Relaxed structures from a DFT study of atomic H adsorbed on Si-terminated tetragonal MoSi2(112) precovered with 7.3 O per nm²

They can include metastable forms and reference structures, such as a clean host or a free molecule. Learned potentials proposed many of the starting structures, and made any amorphous part.

A slab (Mo24O9Si60), relaxed in rev-vdW-DF2 with the first 48 atoms held:
93
Lattice="12.8556 0 0 -3.222 9.6417 0 0 0 22.5" pbc="T T F"
Si 3.178 3.18 6
Si 9.606 3.18 6
Si -0.039 6.394 6
Si 6.389 6.394 6
Si 3.172 9.608 6
Si 9.6 9.608 6
Si 5.609 2.397 6.673
Si 12.036 2.397 6.673
Si 2.392 5.611 6.673
Si 8.82 5.611 6.673
Si -0.825 8.825 6.673
Si 5.603 8.825 6.673
Mo 1.581 1.583 7.321
Mo 8.009 1.583 7.321
Mo 4.793 4.797 7.321
Mo 11.22 4.797 7.321
Mo 1.576 8.011 7.321
Mo 8.004 8.011 7.321
Si 3.982 0.769 7.968
Si 10.41 0.769 7.968
Si 0.765 3.983 7.968
Si 7.193 3.983 7.968
Si 3.977 7.197 7.968
Si 10.404 7.197 7.968
Si 3.196 3.199 8.641
Si 9.624 3.199 8.641
Si -0.02 6.413 8.641
Si 6.407 6.413 8.641
Si 3.191 9.627 8.641
Si 9.619 9.627 8.641
Mo 5.597 2.385 9.289
Mo 12.024 2.385 9.289
Mo 2.38 5.599 9.289
Mo 8.808 5.599 9.289
Mo -0.836 8.813 9.289
Mo 5.591 8.813 9.289
Si 1.57 1.571 9.937
Si 7.997 1.571 9.937
Si 4.781 4.785 9.937
Si 11.209 4.785 9.937
Si 1.564 7.999 9.937
Si 7.992 7.999 9.937
Si 4 0.787 10.609
Si 10.428 0.787 10.609
Si 0.784 4.001 10.609
Si 7.212 4.001 10.609
Si 3.995 7.215 10.609
Si 10.423 7.215 10.609
Mo 9.633 3.163 11.211
Mo -0.035 6.406 11.236
Mo 3.175 3.222 11.265
Mo 6.384 6.42 11.285
Mo 3.193 9.618 11.299
Mo 9.633 9.628 11.285
Si 5.582 2.417 11.95
Si 12.031 2.356 11.87
Si 2.327 5.598 11.922
Si 5.594 8.805 11.893
Si 8.871 5.513 12.011
Si -0.844 8.814 12.047
Si 1.607 1.692 12.538
Si -1.588 4.848 12.526
Si 8.03 7.991 12.544
Si 8.113 1.67 12.612
Si 4.828 4.826 12.586
Si 1.583 8.074 12.588
Mo 7.198 3.984 13.072
Mo 10.41 7.186 13.138
Mo 10.503 0.679 13.183
Mo 3.988 0.847 13.172
Mo 0.711 4.028 13.224
Mo 3.937 7.205 13.203
Si 3.365 9.534 13.818
Si 6.635 6.244 13.877
Si 9.462 9.357 14.081
Si 11.585 2.705 14.288
Si 3.598 2.932 14.368
Si 2.364 5.71 14.438
Si 5.66 8.951 14.411
Si 8.815 5.928 14.712
Si -0.622 6.826 14.653
Si -0.773 9.383 14.709
O 5.795 0.983 14.818
O 2.373 4.005 14.816
O 0.663 5.741 14.79
O 5.553 7.245 14.782
Si 6.279 2.661 14.984
Si 8.651 3.595 15.097
O 0.966 0.361 15.189
O 10.204 2.989 15.231
O 4.785 3.232 15.503
O -0.256 8.085 15.677
O 7.539 2.797 16.107
